Relaxed surfaces of Ba2InTaO6 (Fm-3m)

Miller indices refer to the conventional cell with roughly a = 8.4 Å. A slab's termination, or an adsorbate's site, needn't be the most stable one. Unless it was free, the lattice is the bulk crystal's, which may come from another functional.

A (100) slab (6 Ba, 3 In, 18 O and 3 Ta atoms), relaxed in r2SCAN with the first 10 atoms held:
30
Lattice="5.8723 0 0 0 5.8723 0 0 0 26.2677" pbc="T T F"
Ba 2.936 0 12.139
Ba 0 2.936 12.139
O 2.936 2.936 12.052
O 0 0 12.226
Ta 0 0 14.215
O 1.407 1.407 14.215
O 4.466 1.407 14.215
In 2.936 2.936 14.215
O 1.407 4.466 14.215
O 4.466 4.466 14.215
O 0 0 7.892
Ba 2.936 0 8.123
Ba 0 2.936 8.123
O 2.936 2.936 8.073
In 0 0 10.01
Ta 2.936 2.936 10.038
O 1.532 1.532 10.056
O 4.341 1.532 10.056
O 1.532 4.341 10.056
O 4.341 4.341 10.056
O 0 0 16.216
Ba 2.936 0 16.377
Ba 0 2.936 16.377
O 2.936 2.936 16.372
Ta 2.936 2.936 18.24
In 0 0 18.359
O 1.544 1.544 18.358
O 4.328 1.544 18.358
O 1.544 4.328 18.358
O 4.328 4.328 18.358

A (100) slab (12 Ba, 6 In, 36 O and 6 Ta atoms), relaxed in r2SCAN:
60
Lattice="8.3047 0 0 0 8.3047 0 0 0 28.2571" pbc="T T F"
O 4.489 0 8.007
O 7.968 4.152 8.007
Ba 6.229 2.076 8.184
Ba 6.229 6.229 8.184
Ta 4.064 0 9.829
Ta 0.088 4.152 9.829
O 6.312 0 9.87
O 4.239 2.009 9.944
O 8.218 2.143 9.944
O 6.145 4.152 9.87
O 8.218 6.162 9.944
O 4.239 6.296 9.944
O 2.165 0 9.984
O 1.988 4.152 9.984
In 0.09 0 10.087
In 4.062 4.152 10.087
O 4.247 0 11.908
O 8.21 4.152 11.908
Ba 2.076 2.076 12.05
Ba 6.229 2.076 12.036
Ba 2.076 6.229 12.05
Ba 6.229 6.229 12.036
O 0.068 0 12.16
O 4.085 4.152 12.16
Ta 0.021 0 14.129
O 2.021 0 14.129
In 4.182 0 14.129
O 6.349 0 14.129
O 0.018 1.988 14.129
O 4.134 2.165 14.129
O 2.131 4.152 14.129
Ta 4.132 4.152 14.129
O 6.108 4.152 14.129
In 8.275 4.152 14.129
O 4.134 6.14 14.129
O 0.018 6.317 14.129
O 0.068 0 16.097
O 4.085 4.152 16.097
Ba 2.076 2.076 16.207
Ba 6.229 2.076 16.221
Ba 2.076 6.229 16.207
Ba 6.229 6.229 16.221
O 4.247 0 16.349
O 8.21 4.152 16.349
In 0.09 0 18.17
In 4.062 4.152 18.17
O 2.165 0 18.273
O 4.239 2.009 18.313
O 8.218 2.143 18.313
O 1.988 4.152 18.273
O 8.218 6.162 18.313
O 4.239 6.296 18.313
Ta 4.064 0 18.428
O 6.312 0 18.387
Ta 0.088 4.152 18.428
O 6.145 4.152 18.387
Ba 6.229 2.076 20.073
Ba 6.229 6.229 20.073
O 4.489 0 20.25
O 7.968 4.152 20.25

A (210) slab (12 Ba, 6 In, 36 O and 6 Ta atoms), relaxed in r2SCAN:
60
Lattice="8.3047 0 0 -4.1524 9.285 0 0 0 26.942" pbc="T T F"
O 3.958 3.941 8.018
Ba 2.173 8.605 8.121
O 2.043 5.846 8.618
O 4.336 0.809 8.937
O -0.26 1.176 8.864
O -2.143 5.473 8.861
Ta 4.168 5.488 8.976
In -0.018 5.682 9.041
Ba 2.08 2.497 9.351
O 4.076 7.413 9.447
Ba 6.179 2.723 9.744
O -0.016 7.465 9.983
In 0.032 0.021 10.61
O 0.121 4.336 10.586
O 2.164 0.108 10.735
Ta 4.121 0.052 10.667
O 4.031 4.83 10.696
O 1.994 9.186 10.797
O 4.19 1.862 11.478
Ba -2.069 6.581 11.697
Ba 2.066 6.57 11.687
O -0.035 1.848 11.845
O 6.319 3.803 12.42
Ta 0.015 3.667 12.52
O -0.067 8.497 12.545
O 1.982 3.706 12.603
In 4.144 3.697 12.57
O 4.231 8.159 12.557
O -0.003 5.556 13.269
Ba 2.089 0.947 13.476
Ba 6.216 0.91 13.466
O 4.156 5.586 13.673
O 2.17 7.436 14.339
O 4.219 2.645 14.397
O -0.079 2.983 14.385
In 0.009 7.444 14.372
Ta 4.138 7.475 14.422
O -2.166 7.339 14.522
O 0.035 0.009 15.097
Ba 6.222 4.561 15.245
Ba 2.087 4.572 15.255
O -0.038 9.28 15.464
O 2.158 1.956 16.145
O 6.141 1.749 16.207
O 0.121 6.312 16.246
In -0.032 1.836 16.332
Ta 4.184 1.805 16.275
O 4.031 6.806 16.356
O 4.168 3.677 16.959
Ba -2.026 8.419 17.198
O 0.076 3.729 17.495
Ba 2.072 8.645 17.591
In 4.17 5.46 17.901
O 3.969 1.048 18.005
Ta -0.016 5.654 17.966
O 0.26 0.681 18.078
O -2.009 5.669 18.081
O 2.11 5.296 18.324
Ba 1.98 2.537 18.821
O 0.195 7.201 18.924

A (211) slab (14 Ba, 7 In, 42 O and 7 Ta atoms), relaxed in r2SCAN:
70
Lattice="5.8723 0 0 0 14.3842 0 0 0 27.7372" pbc="T T F"
O 5.836 13.188 7.415
O 5.762 6.116 7.609
Ba 0.109 11.035 8.425
In 5.784 0.103 8.84
Ba 5.745 3.674 8.759
O 2.655 11.134 8.942
O 2.884 3.739 9.002
Ta 5.802 7.237 9.025
O 1.482 8.18 9.399
O 4.363 8.344 9.407
O 4.274 1.289 9.627
O 1.371 1.35 9.63
In 2.856 9.667 10.34
Ta 2.843 2.445 10.381
O 5.757 5.983 10.411
O 5.816 13.078 10.479
Ba 2.864 13.151 10.45
Ba 2.848 5.907 10.612
O 4.29 3.549 11.289
O 1.445 3.596 11.293
O 4.38 10.786 11.426
O 1.278 10.725 11.468
O 2.836 1.296 12.11
Ta 5.788 11.974 12.123
Ba 5.781 1.211 12.205
In 5.783 4.725 12.229
O 2.864 8.274 12.18
Ba 5.776 8.505 12.279
O 1.327 13.136 12.933
O 4.382 13.157 12.928
O 1.429 6.031 13.075
O 4.259 6.021 13.076
O 5.764 10.894 13.818
In 2.849 0 13.869
Ba 2.849 3.516 13.886
O 5.764 3.49 13.919
Ta 2.847 7.192 13.869
Ba 2.849 10.868 13.851
O 1.429 8.353 14.662
O 4.259 8.363 14.661
O 1.327 1.248 14.804
O 4.382 1.228 14.809
Ba 5.776 5.879 15.458
In 5.783 9.659 15.508
Ba 5.781 13.173 15.532
Ta 5.788 2.41 15.615
O 2.864 6.111 15.557
O 2.836 13.088 15.627
O 4.38 3.598 16.311
O 1.278 3.659 16.269
O 1.445 10.789 16.444
O 4.29 10.835 16.448
Ba 2.848 8.478 17.126
Ba 2.864 1.233 17.287
O 5.816 1.306 17.259
O 5.757 8.402 17.327
In 2.856 4.717 17.397
Ta 2.843 11.939 17.356
O 1.371 13.034 18.107
O 4.274 13.095 18.11
O 4.363 6.04 18.331
O 1.482 6.204 18.338
Ta 5.802 7.147 18.712
O 2.884 10.645 18.735
O 2.655 3.25 18.795
In 5.784 14.281 18.898
Ba 5.745 10.71 18.978
Ba 0.109 3.35 19.312
O 5.762 8.268 20.129
O 5.836 1.196 20.322

A (111) slab (12 Ba, 6 In, 36 O and 6 Ta atoms), relaxed in r2SCAN:
60
Lattice="5.8723 0 0 0 10.1712 0 0 0 30.1842" pbc="T T F"
In 0 0.07 8.33
O 1.569 1.125 8.824
O 4.303 1.125 8.824
Ba 0 3.633 9.069
O 0 8.453 9.13
O 1.4 6.019 9.234
O 4.472 6.019 9.234
Ba 2.936 8.139 9.231
O 2.936 3.432 9.371
Ta 2.936 1.789 10.217
Ta 0 6.699 10.274
O 2.936 10.134 11.198
O 1.494 2.369 11.441
O 4.378 2.369 11.441
O 0 5.092 11.431
Ba 2.936 5.097 11.396
O 1.395 7.616 11.488
O 4.477 7.616 11.488
Ba 0 10.118 11.652
In 0 3.367 12.696
In 2.936 8.493 12.67
Ba 2.936 1.724 13.895
O 1.529 4.291 13.918
O 4.343 4.291 13.918
Ba 0 6.754 13.866
O 1.412 9.42 13.913
O 4.46 9.42 13.913
O 0 1.658 14.001
O 2.936 6.755 14.008
Ta 0 0 15.092
Ta 2.936 5.086 15.092
O 2.936 3.416 16.177
O 0 8.513 16.183
O 1.412 0.751 16.271
O 4.46 0.751 16.271
Ba 0 3.417 16.318
O 1.529 5.88 16.266
O 4.343 5.88 16.266
Ba 2.936 8.447 16.289
In 2.936 1.679 17.514
In 0 6.804 17.488
Ba 0 0.053 18.532
O 1.395 2.556 18.696
O 4.477 2.556 18.696
O 1.494 7.803 18.743
O 4.378 7.803 18.743
O 0 5.079 18.753
Ba 2.936 5.074 18.788
O 2.936 0.037 18.986
Ta 0 3.472 19.91
Ta 2.936 8.382 19.967
O 2.936 6.74 20.813
Ba 2.936 2.032 20.953
O 1.4 4.152 20.951
O 4.472 4.152 20.951
O 0 1.718 21.054
Ba 0 6.538 21.115
O 1.569 9.047 21.36
O 4.303 9.047 21.36
In 0 10.101 21.854

A (100) slab (10 Ba, 5 In, 30 O and 5 Ta atoms), relaxed in r2SCAN with the first 20 atoms held:
50
Lattice="5.8723 0 0 0 5.8723 0 0 0 34.5724" pbc="T T F"
Ta 0 0 14.215
O 1.407 1.407 14.215
O 4.466 1.407 14.215
In 2.936 2.936 14.215
O 1.407 4.466 14.215
O 4.466 4.466 14.215
O 0 0 16.205
Ba 2.936 0 16.291
Ba 0 2.936 16.291
O 2.936 2.936 16.378
In 0 0 18.368
O 1.529 1.529 18.368
O 4.343 1.529 18.368
Ta 2.936 2.936 18.368
O 1.529 4.343 18.368
O 4.343 4.343 18.368
Ba 2.936 0 20.444
Ba 0 2.936 20.444
O 2.936 2.936 20.357
O 0 0 20.531
O 0 0 7.9
Ba 2.936 0 8.137
Ba 0 2.936 8.137
O 2.936 2.936 8.085
In 0 0 10.017
Ta 2.936 2.936 10.048
O 1.532 1.532 10.069
O 4.34 1.532 10.069
O 1.532 4.34 10.069
O 4.34 4.34 10.069
O 2.936 2.936 12.067
O 0 0 12.219
Ba 2.936 0 12.167
Ba 0 2.936 12.167
Ta 0 0 22.53
O 1.409 1.409 22.525
O 4.463 1.409 22.525
In 2.936 2.936 22.481
O 1.409 4.463 22.525
O 4.463 4.463 22.525
O 0 0 24.516
Ba 2.936 0 24.674
Ba 0 2.936 24.674
O 2.936 2.936 24.661
Ta 2.936 2.936 26.527
In 0 0 26.662
O 1.544 1.544 26.652
O 4.328 1.544 26.652
O 1.544 4.328 26.652
O 4.328 4.328 26.652
